Relaxed structures: Cr(110) on Ta2C(01−11) (anti-CdI2 structure)

The metal film is strained to fit the substrate, and the learned potential PET-MAD placed it. DFT then relaxed the substrate's upper half and the film's two nearest planes, with the rest of the film rigid.

The substrate's slab alone (20 C and 40 Ta atoms), relaxed in r2SCAN+rVV10:
60
Lattice="-4.6542 -5.6171 0 10.8599 -5.6171 0 0 0 26.3517" pbc="T T F"
C 3.103 -8.689 5.5
C 6.206 -8.689 5.5
C -1.551 -3.072 5.5
C 1.552 -3.072 5.5
C 4.654 -3.072 5.5
Ta 4.655 -10.181 5.564
Ta -3.102 -4.563 5.564
Ta 0 -4.563 5.564
Ta 3.103 -4.563 5.564
Ta 6.206 -4.563 5.564
Ta -1.551 -7.21 5.847
Ta 1.552 -7.21 5.847
Ta 4.654 -7.21 5.847
Ta 7.757 -7.21 5.847
Ta 0 -1.593 5.847
Ta 3.102 -8.91 7.819
Ta 6.205 -8.91 7.819
Ta -1.552 -3.292 7.819
Ta 1.551 -3.292 7.819
Ta 4.654 -3.292 7.819
C 1.551 -7.378 7.987
C 4.654 -7.378 7.987
C 7.757 -7.378 7.987
C 0 -1.761 7.987
C 3.103 -1.761 7.987
Ta -3.103 -5.849 8.175
Ta 0 -5.849 8.175
Ta 3.103 -5.849 8.175
Ta 6.206 -5.849 8.175
Ta 9.309 -5.849 8.175
Ta 1.551 -7.621 10.16
Ta 4.654 -7.621 10.16
Ta 7.757 -7.621 10.16
Ta 0 -2.004 10.16
Ta 3.103 -2.004 10.16
C -3.103 -6.092 10.347
C 0 -6.092 10.347
C 3.103 -6.092 10.347
C 6.206 -6.092 10.347
C 9.309 -6.092 10.347
Ta 6.206 -10.178 10.515
Ta -1.551 -4.561 10.515
Ta 1.552 -4.561 10.515
Ta 4.654 -4.561 10.515
Ta 7.757 -4.561 10.515
Ta -3.103 -6.261 12.488
Ta 0 -6.261 12.488
Ta 3.103 -6.261 12.488
Ta 6.206 -6.261 12.488
Ta 9.309 -6.261 12.488
C 6.206 -10.399 12.834
Ta 4.654 -8.907 12.77
Ta 7.757 -8.907 12.77
C -1.551 -4.781 12.834
C 1.551 -4.781 12.834
C 4.654 -4.781 12.834
C 7.757 -4.781 12.834
Ta 0 -3.29 12.77
Ta 3.103 -3.29 12.77
Ta 6.205 -3.29 12.77

The strained film alone (56 Cr atoms), relaxed in r2SCAN+rVV10:
56
Lattice="-4.6542 -5.6171 0 10.8599 -5.6171 0 0 0 26.3517" pbc="T T F"
Cr 6.299 -9.675 15.108
Cr 4.304 -8.07 15.108
Cr -0.572 -7.268 15.108
Cr 7.185 -7.268 15.108
Cr 2.309 -6.465 15.108
Cr 10.066 -6.465 15.108
Cr -2.566 -5.663 15.108
Cr 5.19 -5.663 15.108
Cr 0.315 -4.86 15.108
Cr 8.072 -4.86 15.108
Cr 3.196 -4.058 15.108
Cr -1.68 -3.255 15.108
Cr 6.077 -3.255 15.108
Cr 1.201 -2.453 15.108
Cr 4.858 -10.076 17.19
Cr 7.739 -9.274 17.19
Cr 2.863 -8.471 17.19
Cr 5.744 -7.669 17.19
Cr 0.868 -6.866 17.19
Cr 8.625 -6.866 17.19
Cr 3.75 -6.064 17.19
Cr -1.126 -5.261 17.19
Cr 6.631 -5.261 17.19
Cr 1.755 -4.459 17.19
Cr 4.636 -3.657 17.19
Cr -0.24 -2.854 17.19
Cr 2.641 -2.052 17.19
Cr 0.647 -0.447 17.19
Cr 6.298 -9.675 19.277
Cr 4.304 -8.07 19.277
Cr -0.572 -7.268 19.277
Cr 7.185 -7.268 19.277
Cr 2.309 -6.465 19.277
Cr 10.066 -6.465 19.277
Cr -2.567 -5.663 19.277
Cr 5.19 -5.663 19.277
Cr 0.314 -4.86 19.277
Cr 8.071 -4.86 19.277
Cr 3.195 -4.058 19.277
Cr -1.68 -3.255 19.277
Cr 6.077 -3.255 19.277
Cr 1.201 -2.453 19.277
Cr 4.858 -10.076 21.359
Cr 7.739 -9.274 21.359
Cr 2.863 -8.471 21.359
Cr 5.744 -7.669 21.359
Cr 0.868 -6.866 21.359
Cr 8.625 -6.866 21.359
Cr 3.749 -6.064 21.359
Cr -1.126 -5.261 21.359
Cr 6.631 -5.261 21.359
Cr 1.755 -4.459 21.359
Cr 4.636 -3.657 21.359
Cr -0.24 -2.854 21.359
Cr 2.641 -2.052 21.359
Cr 0.647 -0.447 21.359
